Relaxed structures: amorphous SiO2/HfO2 with an oxide layer of 50% Th and 50% Ti

Each slab has the added oxide between SiO2 below and HfO2 above. Learned potentials melted, quenched and relaxed it. DFT then relaxed only its middle, for up to 12 steps.

A slab (Hf24O112Si24Th4Ti4), relaxed in r2SCAN:
168
Lattice="10.5 0 0 0 10.5 0 0 0 29" pbc="T T F"
O 7.251 0.693 5.173
O 0.292 7.362 5.204
O 4.544 0.043 5.257
O 1.915 9.595 5.329
O 9.718 9.804 5.289
O 3.735 7.748 5.398
O 5.562 2.706 5.647
O 0.119 4.393 5.621
Si 5.759 1.071 5.81
Si 0.486 8.895 5.773
Si 3.477 9.357 5.779
Si 8.717 0.44 5.905
O 9.642 1.796 5.903
O 4.323 5.068 5.903
Si 0.344 5.976 6.1
Si 3.5 6.407 6.36
Si 5.507 4.121 6.519
Si 10.071 3.192 6.616
O 1.92 6.02 6.578
O 6.832 5.11 6.65
O 9.479 6.137 7.03
O 5.866 0.78 7.406
O 8.721 3.647 7.381
O 0.529 8.757 7.407
O 3.595 9.379 7.407
O 8.28 10.356 7.376
Si 8.234 5.179 7.517
O 0.654 3.058 7.832
O 4.152 6.838 7.787
O 6.113 8.684 7.793
O 5.189 3.599 8.027
Si 6.819 10.139 8.06
Si 4.563 8.34 8.211
O 0.574 0.648 8.403
Si 0.458 9.596 8.78
O 7.485 5.305 8.953
Si 0.445 2.107 9.102
Si 6.113 4.383 9.266
O 9.684 8.994 9.609
O 6.864 10.369 9.637
O 9.411 2.228 9.662
O 4.466 8.143 9.828
O 1.714 9.361 9.83
O 1.683 2.614 9.987
O 5.141 5.435 10.025
O 6.871 3.235 10.224
Si 8.332 2.631 10.798
Si 4.916 6.882 10.777
O 8.822 6.87 11.088
Si 9.354 8.419 11.097
Si 2.68 2.475 11.241
Si 7.01 10.373 11.232
O 2.962 0.849 11.315
O 4.114 3.159 11.296
Si 1.8 10.092 11.284
O 6.34 7.342 11.385
O 0.465 0.476 11.512
O 7.653 1.337 11.63
O 8.151 9.347 11.706
O 9.105 3.23 12.049
O 3.86 6.666 11.994
O 5.607 10.319 12.002
Si 7.566 6.503 12.053
O 0.073 8.432 12.139
O 7.067 5.014 12.312
O 1.703 2.987 12.475
O 2.538 9.296 12.486
Th 5.774 3.268 12.831
Ti 4.022 10.452 12.962
O 1.069 5.535 13.162
Th 10.134 1.489 13.306
Si 4.166 6.339 13.57
O 8.032 7.095 13.56
Si 1.366 4.061 13.661
O 4.61 4.799 13.708
O 4.298 1.712 13.779
O 5.449 7.234 13.968
Th 0.613 7.544 14.106
O 1.764 0.956 14.416
O 4.365 9.538 14.377
O 0.133 3.37 14.543
O 2.959 6.733 14.584
O 9.44 10.447 14.596
Si 6.853 7.374 14.688
O 2.494 3.838 14.858
Ti 2.945 1.865 15.282
O 7.006 8.853 15.318
O 7.488 3.437 15.389
O 10.369 5.654 15.674
O 1.824 8.646 15.657
O 6.901 0.837 15.84
O 6.982 6.335 15.9
Hf 8.493 5.105 16.145
Hf 5.302 10.033 16.058
O 9.849 8.303 16.183
Hf 8.536 9.909 16.224
O 4.038 0.942 16.445
Ti 2.863 7.494 16.415
Hf 1.178 4.265 16.488
O 4.496 8.152 16.805
Ti 7.458 2.321 16.881
O 1.982 2.469 16.935
O 2.443 5.67 17.1
O 8.909 1.124 17.416
O 8.571 3.8 17.657
O 8.937 6.282 17.819
O 6.185 9.763 17.906
O 6.008 2.362 18.104
O 1.867 7.819 18.191
Hf 10.173 7.862 18.156
O 5.62 5.354 18.276
O 8.667 9.188 18.26
O 2.237 0.354 18.486
O 0.813 4.138 18.528
Th 5.71 7.492 18.776
Hf 2.083 2.301 18.949
Hf 2.149 5.691 19.21
Hf 9.302 0.321 19.342
Hf 5.543 0.497 19.323
O 3.308 4.021 19.313
Hf 5.452 3.857 19.445
Hf 8.786 5.067 19.436
O 0.227 9.307 19.615
Hf 2.304 9.341 19.58
O 4.33 9.346 19.623
O 0.313 1.649 19.832
O 0.259 6.453 19.786
O 7.432 0.963 19.892
O 4.011 1.726 19.863
O 7.527 6.687 19.903
O 3.766 6.769 19.856
O 7.35 3.899 20.024
O 2.134 0.132 21.481
O 5.631 0.128 21.482
O 9.13 0.131 21.479
O 2.133 5.381 21.484
O 5.633 5.379 21.482
O 9.13 5.382 21.485
O 2.133 2.658 21.677
O 5.632 2.655 21.677
O 9.131 2.657 21.676
O 2.131 7.907 21.675
O 5.632 7.904 21.676
O 9.131 7.906 21.676
Hf 0.382 1.544 21.963
Hf 3.881 1.541 21.968
Hf 7.381 1.541 21.967
Hf 0.381 6.792 21.968
Hf 3.88 6.79 21.965
Hf 7.381 6.79 21.967
Hf 2.133 4.127 23.067
Hf 5.633 4.125 23.065
Hf 9.132 4.126 23.067
Hf 2.133 9.377 23.064
Hf 5.632 9.374 23.066
Hf 9.132 9.377 23.063
O 0.381 0.17 23.433
O 3.881 0.167 23.439
O 7.382 0.168 23.438
O 0.381 5.42 23.44
O 3.882 5.418 23.438
O 7.379 5.417 23.439
O 0.382 2.978 23.491
O 3.882 2.977 23.494
O 7.382 2.977 23.493
O 0.382 8.229 23.491
O 3.881 8.226 23.49
O 7.382 8.226 23.492

A slab (Hf24O112Si24Th4Ti4), relaxed in r2SCAN:
168
Lattice="10.5 0 0 0 10.5 0 0 0 29" pbc="T T F"
O 6.674 5.241 5.049
O 9.338 4.465 5.189
O 5.724 2.921 5.293
O 8.583 6.984 5.278
O 5.652 0.36 5.422
O 3.814 4.537 5.504
O 0.122 8.522 5.52
O 7.84 9.416 5.516
O 0.932 2.723 5.565
Si 5.435 4.437 5.747
Si 8.158 5.497 5.678
O 5.369 8.294 5.669
O 1.144 0.239 5.763
O 3.397 1.702 5.856
O 3.029 6.829 5.885
Si 9.041 8.372 5.934
Si 5.002 1.686 6.039
Si 0.051 3.935 6.143
Si 6.322 9.556 6.082
Si 1.845 1.586 6.265
O 1.177 5.092 6.365
O 2.973 9.179 6.41
Si 1.333 9.261 6.367
Si 2.759 5.348 6.466
Si 4.019 7.942 6.5
O 5.596 4.886 7.309
O 8.157 5.403 7.306
O 9.838 3.473 7.538
O 5.412 1.902 7.584
O 8.956 8.503 7.556
O 6.14 9.698 7.7
O 1.737 1.59 7.885
O 4.577 7.365 7.937
O 0.969 8.95 7.924
O 3.217 5.222 8.049
Si 8.679 4.283 8.356
Si 4.744 5.787 8.363
O 9.903 0.354 8.618
Si 9.995 9.21 8.569
O 7.448 3.324 8.814
Si 6.259 2.237 8.919
Si 0.634 1.317 9.1
Si 5.972 9.939 9.288
O 6.785 0.832 9.551
O 8.993 5.201 9.632
O 4.401 10.207 9.622
O 5.314 5.579 9.836
O 0.111 2.635 9.911
O 5.272 2.967 9.964
O 10.305 8.735 10.1
O 1.257 0.451 10.32
O 6.445 8.764 10.338
Si 5.612 4.31 10.813
Si 0.961 9.495 11.008
O 2.554 9.09 11.112
Si 3.723 10.229 11.096
Si 8.572 5.162 11.205
O 7.132 4.331 11.402
Si 0.272 3.099 11.474
O 3.549 1.274 11.583
O 1.827 3.512 11.743
O 9.799 4.317 11.814
O 8.381 6.555 11.941
Si 5.884 8.42 11.854
O 4.622 4.146 12.078
O 5.08 7.054 12.108
O 4.838 9.688 12.183
Ti 3.343 2.842 12.433
O 0.453 9.397 12.514
O 10.38 1.958 12.566
O 6.84 8.691 13.147
O 2.09 1.575 13.832
Ti 4.437 6.531 13.85
O 6.466 1.054 13.922
Si 0.497 2.063 14.072
O 2.927 5.577 14.107
Ti 0.386 8.535 14.139
O 4.237 2.726 14.185
Th 8.092 6.777 14.169
Ti 5.739 10.011 14.236
O 8.365 4.616 14.257
O 0.083 6.74 14.3
Th 6.696 3.347 14.471
O 5.924 5.629 14.465
O 0.629 3.557 14.627
O 4.332 8.098 14.72
O 9.363 8.984 14.826
Si 3.307 1.624 14.949
O 4.036 0.197 15.063
O 10.258 1.11 15.098
O 1.443 9.142 15.542
Th 1.325 5.33 15.66
O 6.394 9.482 15.832
O 2.743 2.203 16.319
O 7.405 2.776 16.456
O 7.998 6.745 16.531
Hf 10.405 10.245 16.529
O 2.884 6.629 16.649
Th 3.408 8.96 16.821
Hf 7.323 8.551 17.289
O 9.088 9.187 17.45
O 9.678 1.165 17.918
O 9.896 4.188 17.921
O 2.067 4.355 17.921
O 0.165 6.864 17.861
O 5.079 7.619 17.859
O 1.392 10.345 17.956
O 4.272 0.725 18.061
Hf 8.42 2.726 18.115
O 4.583 4.139 18.135
Hf 3.283 2.526 18.211
Hf 8.853 6.005 18.238
Hf 3.338 5.958 18.481
O 7.51 4.551 18.812
O 2.603 7.934 18.854
O 6.689 9.656 18.887
O 7.589 7.313 19.105
O 6.89 2.147 19.336
Hf 0.368 0.724 19.518
O 1.757 2.298 19.486
Hf 5.539 0.6 19.593
Hf 0.688 4.155 19.578
Hf 0.809 7.565 19.628
Hf 5.851 3.984 19.677
Hf 5.779 7.842 19.719
O 1.952 5.767 19.983
O 4.471 2.43 20.117
O 9.787 2.51 20.112
O 4.86 5.93 20.056
O 9.871 5.879 20.121
O 10.293 9.356 20.119
O 4.57 9.401 20.239
O 0.568 0.648 21.792
O 5.816 0.64 21.788
O 5.811 4.143 21.783
O 0.562 4.157 21.789
O 5.818 7.638 21.791
O 0.57 7.662 21.8
O 3.287 0.646 21.984
O 8.537 0.647 21.988
O 3.281 4.146 21.976
O 8.534 4.152 21.983
O 3.288 7.649 21.987
O 8.54 7.651 21.995
Hf 4.398 2.397 22.265
Hf 9.647 2.402 22.269
Hf 4.401 5.896 22.266
Hf 9.652 5.901 22.279
Hf 4.403 9.397 22.271
Hf 9.656 9.402 22.283
Hf 7.063 0.645 23.376
Hf 1.814 0.65 23.377
Hf 1.813 4.15 23.372
Hf 7.059 4.146 23.371
Hf 7.064 7.644 23.379
Hf 1.819 7.651 23.382
O 0.513 2.409 23.743
O 5.762 2.396 23.741
O 5.766 5.889 23.744
O 5.768 9.393 23.749
O 2.957 2.401 23.794
O 8.204 2.398 23.794
O 0.521 5.905 23.752
O 2.963 5.896 23.794
O 8.209 5.894 23.803
O 0.519 9.409 23.763
O 2.963 9.402 23.8
O 8.209 9.398 23.805

A slab (Hf24O112Si24Th4Ti4), relaxed in r2SCAN:
168
Lattice="10.5 0 0 0 10.5 0 0 0 29" pbc="T T F"
O 9.456 5.36 5.122
O 6.75 5.894 5.144
O 4.896 7.964 5.118
O 4.37 0.25 5.419
O 0.571 7.324 5.419
O 1.628 4.806 5.505
O 2.514 9.02 5.52
O 4.18 5.397 5.576
Si 5.356 6.507 5.737
Si 4.083 9.208 5.843
O 6.089 2.103 5.885
O 3.513 2.834 5.864
Si 8.049 5.33 5.949
Si 0.357 5.767 5.858
O 0.042 10.028 5.873
Si 1.043 8.726 6.079
Si 4.574 1.642 6.237
Si 3.06 4.377 6.177
O 7.927 3.803 6.458
O 8.487 1.21 6.654
Si 7.349 2.369 6.866
Si 9.803 0.37 7.077
O 8.207 6.273 7.27
O 5.62 6.753 7.32
O 4.476 9.098 7.423
O 0.142 5.611 7.479
O 1.114 8.47 7.671
O 4.504 1.344 7.841
O 0.369 1.413 7.781
O 2.906 4.525 7.801
O 9.441 9.755 8.205
Si 4.758 7.742 8.257
O 6.78 2.412 8.402
Si 9.351 6.058 8.384
O 3.315 7.041 8.424
Si 0.017 8.71 8.829
Si 5.564 1.602 9.04
Si 2.982 5.533 9.09
O 9.66 7.396 9.203
Si 0.438 1.771 9.4
O 8.845 4.908 9.393
O 6.219 0.214 9.631
O 5.332 8.192 9.684
O 1.885 1.193 9.833
O 0.349 3.352 9.857
O 1.75 6.038 10.027
O 9.709 1.084 10.185
O 3.815 4.647 10.183
O 0.76 9.156 10.16
O 5.162 2.463 10.305
Si 5.371 9.595 10.499
Si 9.71 4.27 10.598
O 3.941 10.312 10.76
Si 2.718 0.825 11.17
Si 4.24 3.438 11.233
O 10.275 5.534 11.458
Si 1.28 6.088 11.563
Th 8.2 0.738 11.737
O 8.813 3.453 11.674
O 3.149 2.287 11.76
Si 0.743 9.193 11.766
O 6.292 9.318 11.776
O 1.322 7.657 12.198
O 1.786 10.386 12.16
O 9.745 9.382 12.355
O 5.03 4.087 12.45
O 2.113 5.183 12.622
O 6.643 1.887 13.124
O 9.412 1.668 13.288
Si 9.187 3.264 13.337
O 4.151 7.945 13.509
Ti 5.852 8.6 13.586
O 0.052 4.008 13.722
O 7.52 7.643 13.835
O 7.569 10.163 13.85
O 5.094 10.408 13.898
Ti 6.057 3.879 14.024
Si 1.477 4.655 14.108
O 7.987 3.865 14.195
Si 6.447 0.797 14.299
Hf 2.273 7.717 14.385
Hf 9.183 8.991 14.446
O 0.767 9.028 14.604
O 1.308 6.112 14.82
O 2.319 3.707 15.046
O 6.036 5.459 14.973
O 5.276 2.929 15.239
O 5.83 8.384 15.575
O 9.469 0.017 15.676
Hf 7.091 6.872 15.742
O 2.224 0.786 15.805
O 6.36 0.818 15.9
O 9.027 7.715 16.014
Th 4.242 10.199 16.032
O 2.857 8.264 16.155
Ti 0.653 10.44 16.241
Th 2.39 2.943 17.187
Th 6.092 2.721 17.551
O 4.252 4.095 17.605
O 0.709 9.231 17.626
O 0.49 1.302 17.726
O 4.153 1.306 17.717
O 0.443 3.992 17.717
O 7.985 3.999 17.742
O 7.366 6.601 17.79
O 7.943 1.38 18.023
O 0.745 6.779 18.022
O 4.46 9.232 18.043
O 4.328 6.807 18.14
Hf 9.412 7.94 18.124
O 7.508 9.012 18.092
Hf 2.524 7.85 18.24
Hf 9.465 2.743 18.38
Ti 5.932 8.034 18.678
O 2.421 4.174 19.344
Hf 4.207 5.201 19.374
Hf 0.726 5.267 19.408
Hf 7.692 5.264 19.412
Hf 7.705 0.022 19.475
Hf 0.764 0.106 19.463
Hf 4.194 0.193 19.515
O 5.994 4.167 19.495
O 2.428 9.363 19.541
O 9.54 9.422 19.514
O 5.933 1.351 19.797
O 9.462 4.143 19.835
O 9.318 6.7 19.751
O 2.45 1.353 19.887
O 2.462 6.625 19.918
O 9.573 1.419 19.969
O 6.064 6.681 19.97
O 5.937 9.327 19.971
O 7.716 0.249 21.576
O 0.715 0.251 21.571
O 4.225 0.251 21.573
O 0.716 5.501 21.572
O 4.222 5.502 21.573
O 7.716 5.498 21.575
O 0.715 2.774 21.764
O 4.218 2.776 21.766
O 7.715 2.774 21.772
O 0.717 8.026 21.763
O 4.22 8.026 21.767
O 7.718 8.025 21.769
Hf 2.467 1.662 22.055
Hf 5.966 1.659 22.06
Hf 9.465 1.659 22.058
Hf 2.468 6.912 22.055
Hf 5.968 6.909 22.059
Hf 9.466 6.91 22.057
Hf 0.717 4.246 23.153
Hf 4.217 4.245 23.156
Hf 7.716 4.245 23.159
Hf 0.719 9.495 23.154
Hf 4.221 9.495 23.156
Hf 7.719 9.494 23.158
O 2.468 0.288 23.524
O 5.968 0.285 23.534
O 9.467 0.287 23.531
O 2.466 5.538 23.525
O 5.966 5.536 23.532
O 9.465 5.537 23.529
O 2.465 3.098 23.579
O 5.964 3.095 23.586
O 9.467 3.097 23.583
O 2.468 8.348 23.581
O 5.969 8.344 23.585
O 9.47 8.347 23.581

A slab (Hf24O112Si24Th4Ti4), relaxed in r2SCAN:
168
Lattice="10.5 0 0 0 10.5 0 0 0 29" pbc="T T F"
O 3.771 7.743 5.082
O 9.585 5.311 5.185
O 9.465 2.635 5.308
O 9.933 0.17 5.36
O 1.26 6.575 5.359
O 5.697 9.625 5.362
O 1.648 9.165 5.46
O 7.476 1.032 5.723
O 9.752 8.157 5.738
Si 2.315 7.725 5.778
Si 10.224 6.617 5.923
O 6.062 6.858 5.853
Si 5.131 8.196 5.869
Si 9.016 1.282 6.076
O 4.958 1.707 6.059
Si 9.757 3.975 6.113
Si 0.182 9.459 6.076
Si 6.038 0.501 6.185
O 5.662 4.224 6.427
O 0.708 3.971 6.83
Si 4.71 3.021 6.997
O 3.136 3.356 7.025
Si 5.891 5.716 7.027
O 8.655 4.036 7.302
O 2.402 7.455 7.388
O 4.741 8.423 7.439
O 9.818 6.382 7.495
O 6.136 0.165 7.745
O 9.345 1.273 7.697
O 0.458 9.829 7.651
Si 1.774 3.389 7.896
O 4.539 5.926 7.918
O 7.151 5.95 8.016
Si 8.667 5.42 8.136
Si 3.788 7.325 8.195
O 1.317 1.88 8.326
Si 0.189 0.711 8.485
O 5.104 2.772 8.541
Si 5.391 9.899 8.905
O 2.115 4.4 9.117
O 4.397 0.448 9.534
O 8.912 5.207 9.7
O 3.722 7.634 9.749
Si 4.801 2.026 9.947
O 5.905 8.843 9.948
O 10.255 0.369 9.964
O 0.716 6.2 10.389
O 8.971 7.787 10.355
Si 1.508 4.79 10.585
Si 9.622 6.33 10.618
O 6.134 2.107 10.832
O 3.49 2.469 10.76
O 0.416 3.615 10.803
Si 4.839 7.964 10.946
O 1.935 0.402 11.297
O 5.748 6.708 11.402
Si 0.354 0.16 11.463
O 2.534 4.992 11.832
Si 2.864 1.537 11.979
O 0.028 9.189 11.987
O 8.196 3.236 12.065
O 4.08 8.669 12.122
Si 6.631 2.843 12.227
Ti 9.998 3.006 12.242
O 9.293 6.288 12.234
Ti 9.021 8.248 12.171
O 5.829 4.266 12.306
O 10.107 1.201 12.428
O 4.01 0.902 12.849
Si 5.737 5.795 12.77
O 7.541 9.087 12.811
O 1.881 2.472 12.867
Si 2.694 5.721 13.308
O 1.941 7.131 13.275
O 6.297 1.962 13.505
O 4.301 6.099 13.489
O 10.442 4.092 13.577
Ti 3.074 8.621 13.795
O 6.801 6.244 13.908
O 1.778 9.683 14.192
O 9.317 8.185 14.283
Si 8.048 9.271 14.386
O 8.477 0.297 14.541
Hf 4.921 1.049 14.641
Ti 1.839 2.951 14.631
O 2.369 4.782 14.623
Th 9.031 5.541 14.568
O 4.611 9.511 14.762
O 8.117 3.514 15.148
O 3.314 2.107 15.236
O 0.381 2.434 15.54
O 3.068 7.53 15.546
O 7.114 8.799 15.586
Hf 9.013 1.759 15.723
Th 5.358 7.501 15.821
Th 0.708 8.869 16.043
O 0.059 6.275 16.061
O 6.155 1.819 16.232
O 5.112 5.171 16.215
Hf 6.613 3.943 16.65
O 9.988 0.141 16.759
O 8.141 5.368 16.897
O 2.277 9.938 17.044
Th 2.737 5.751 17.323
O 8.334 2.042 17.619
Hf 9.749 6.126 17.899
O 4.416 7.208 17.921
O 8.843 7.887 17.857
O 1.224 7.396 17.955
O 4.46 1.938 18.125
Hf 6.404 1.061 18.27
O 1.258 1.7 18.312
Hf 3.003 0.603 18.426
O 5.14 9.931 18.396
O 6.212 3.901 18.539
O 0.617 4.699 18.472
Hf 9.76 0.872 18.665
O 3.146 4.347 19.001
O 7.912 10.367 19.011
Hf 4.64 8.346 19.597
O 10.333 9.688 19.588
Hf 1.302 3.201 19.66
Hf 4.739 3.218 19.681
Hf 8.395 8.536 19.655
Hf 1.313 8.308 19.78
O 2.885 9.639 19.772
O 6.537 7.693 20.028
O 6.206 1.777 20.111
O 9.995 7.109 20.095
O 2.988 2.016 20.199
O 10.098 2.173 20.158
O 2.993 7.137 20.176
O 1.249 3.193 21.809
O 4.754 3.192 21.803
O 8.253 3.193 21.806
O 1.254 8.444 21.819
O 4.756 8.444 21.82
O 8.257 8.447 21.821
O 1.253 0.666 22.007
O 4.753 0.664 22.006
O 8.254 0.665 22.014
O 1.255 5.918 22.007
O 4.755 5.918 22.003
O 8.254 5.92 22.008
Hf 3.003 1.782 22.29
Hf 6.503 1.78 22.291
Hf 10.003 1.783 22.295
Hf 3.005 7.035 22.3
Hf 6.504 7.035 22.299
Hf 10.005 7.036 22.301
Hf 1.253 4.446 23.393
Hf 4.753 4.445 23.388
Hf 8.252 4.445 23.392
Hf 1.253 9.7 23.402
Hf 4.753 9.699 23.403
Hf 8.254 9.697 23.406
O 3.003 0.349 23.824
O 6.5 0.346 23.827
O 10.005 0.348 23.828
O 3.005 3.153 23.759
O 6.502 3.151 23.76
O 10 3.153 23.767
O 3.005 5.593 23.821
O 6.501 5.592 23.821
O 10.003 5.593 23.821
O 3.003 8.405 23.773
O 6.505 8.403 23.775
O 10.006 8.405 23.777

A slab (Hf24O112Si24Th4Ti4), relaxed in r2SCAN:
168
Lattice="10.5 0 0 0 10.5 0 0 0 29" pbc="T T F"
O 0.125 0.099 5.039
O 0.422 7.996 5.097
O 2.744 9.601 5.246
O 8.546 9.056 5.343
O 8.246 1.367 5.464
Si 1.164 9.407 5.505
O 7.656 3.997 5.648
O 8.871 6.288 5.607
Si 9.131 0.048 5.746
Si 9.46 7.758 5.827
O 4.395 0.877 6.196
O 6.388 6.367 6.183
O 4.925 8.612 6.261
Si 7.702 5.45 6.382
Si 3.871 9.848 6.431
Si 7.792 2.586 6.453
O 3.899 6.18 6.904
Si 5.206 7.167 6.944
O 3.931 3.467 7.007
O 6.352 2.299 7.107
O 1.158 9.436 7.117
Si 4.771 2.083 7.239
O 9.299 10.493 7.376
O 9.624 7.905 7.462
O 8.867 2.793 7.665
Si 3.706 4.853 7.839
Si 10.282 9.322 7.923
O 7.91 5.144 7.988
O 3.472 9.816 8.019
O 2.251 5.004 8.538
O 5.641 7.363 8.509
O 4.45 1.598 8.752
Si 8.786 3.986 8.775
O 10.285 4.506 9.039
O 4.81 4.98 9.031
Si 4.088 0.105 9.285
O 0.249 9.483 9.453
Si 1.227 4.548 9.74
Si 5.035 6.446 9.667
O 5.447 10.031 9.945
O 8.013 3.822 10.207
O 2.827 10.492 10.263
O 1.474 3.12 10.491
O 3.8 7.149 10.478
Si 1.33 9.961 10.567
O 1.277 5.614 10.969
O 5.957 6.428 11.037
O 0.701 0.756 11.274
O 7.423 8.757 11.308
Si 6.128 9.77 11.402
O 4.81 3.889 11.548
O 1.505 8.761 11.615
Si 1.409 2.107 11.784
Si 4.66 7.297 11.892
Th 6.882 4.432 12.012
O 6.506 0.603 12.193
O 9.656 7.701 12.158
O 5.034 8.828 12.202
O 2.942 2.059 12.364
Si 1.309 5.402 12.579
Si 8.121 8.009 12.585
Si 3.797 3.416 12.725
Si 0.574 8.171 12.786
O 0.397 2.439 13.006
O 2.533 4.453 13.049
O 10.339 4.879 13.078
O 4.218 6.526 13.174
O 7.428 6.635 13.189
O 1.453 6.864 13.298
O 8.302 3.158 13.406
Si 9.884 3.453 13.721
O 8.035 9.042 13.848
O 4.896 3.293 13.94
O 0.423 9.172 14.008
Th 7.242 0.836 14.338
O 5.264 0.156 15.021
Th 3.364 7.274 15.227
O 5.54 7.78 15.219
O 9.213 0.519 15.267
O 10.12 3.435 15.319
O 9.374 7.201 15.262
Ti 7.224 7.328 15.294
Ti 9.618 9.293 15.371
Th 5.146 3.71 16.188
O 3.927 5.43 16.156
O 7.038 5.707 16.228
O 6.881 2.145 16.265
O 1.471 6.172 16.268
O 7.778 8.867 16.342
O 3.116 9.312 16.365
Ti 4.387 0.168 16.544
O 3.651 1.865 16.592
Ti 10.378 6.916 16.712
O 0.283 8.815 16.743
Si 10.187 3.743 16.879
O 9.587 5.187 17.333
O 1.193 3.616 17.534
O 5.991 0.111 17.88
O 9.268 2.846 17.89
O 1.041 0.451 18.149
O 3.464 7.274 18.098
Hf 7.405 1.85 18.227
O 6.53 3.837 18.225
O 6.248 7.343 18.188
O 8.858 7.362 18.2
O 8.628 0.217 18.323
O 3.699 3.828 18.278
Hf 2.312 5.53 18.333
Hf 7.43 5.728 18.307
Hf 2.025 9.084 18.323
O 3.46 0.192 18.412
Hf 2.363 1.996 18.441
Hf 7.45 9.01 18.43
O 1.033 7.205 18.459
Hf 10.117 0.411 19.688
O 5.98 1.937 19.747
Hf 4.769 7.308 19.691
Hf 4.862 0.208 19.811
Hf 10.016 3.727 19.796
Hf 4.998 3.814 19.814
O 0.831 5.217 19.762
Hf 10.069 7.311 19.831
O 0.787 2.174 19.893
O 5.99 5.588 19.896
O 0.63 9.139 19.882
O 5.973 9.053 19.966
O 8.7 5.461 20.081
O 3.454 5.574 20.14
O 3.462 2.047 20.182
O 8.655 2.06 20.202
O 3.369 8.94 20.161
O 8.642 8.906 20.201
O 4.552 0.259 21.844
O 4.552 3.766 21.849
O 4.551 7.259 21.846
O 9.804 0.26 21.855
O 9.803 3.763 21.857
O 9.805 7.257 21.855
O 2.025 0.259 22.042
O 7.277 0.26 22.045
O 2.022 3.763 22.036
O 7.278 3.761 22.046
O 2.022 7.256 22.042
O 7.276 7.261 22.048
Hf 3.141 2.012 22.323
Hf 8.394 2.01 22.336
Hf 3.142 5.51 22.328
Hf 8.394 5.512 22.34
Hf 3.14 9.008 22.326
Hf 8.392 9.011 22.338
Hf 0.559 0.258 23.436
Hf 5.802 0.259 23.43
Hf 0.56 3.759 23.437
Hf 5.806 3.76 23.433
Hf 0.557 7.257 23.44
Hf 5.802 7.26 23.434
O 4.509 2.011 23.798
O 9.764 2.01 23.81
O 4.508 5.519 23.807
O 9.761 5.516 23.816
O 4.509 9.011 23.799
O 9.765 9.012 23.809
O 1.707 2.012 23.853
O 6.951 2.01 23.857
O 1.706 5.505 23.86
O 6.95 5.509 23.861
O 1.707 9.007 23.859
O 6.951 9.011 23.861
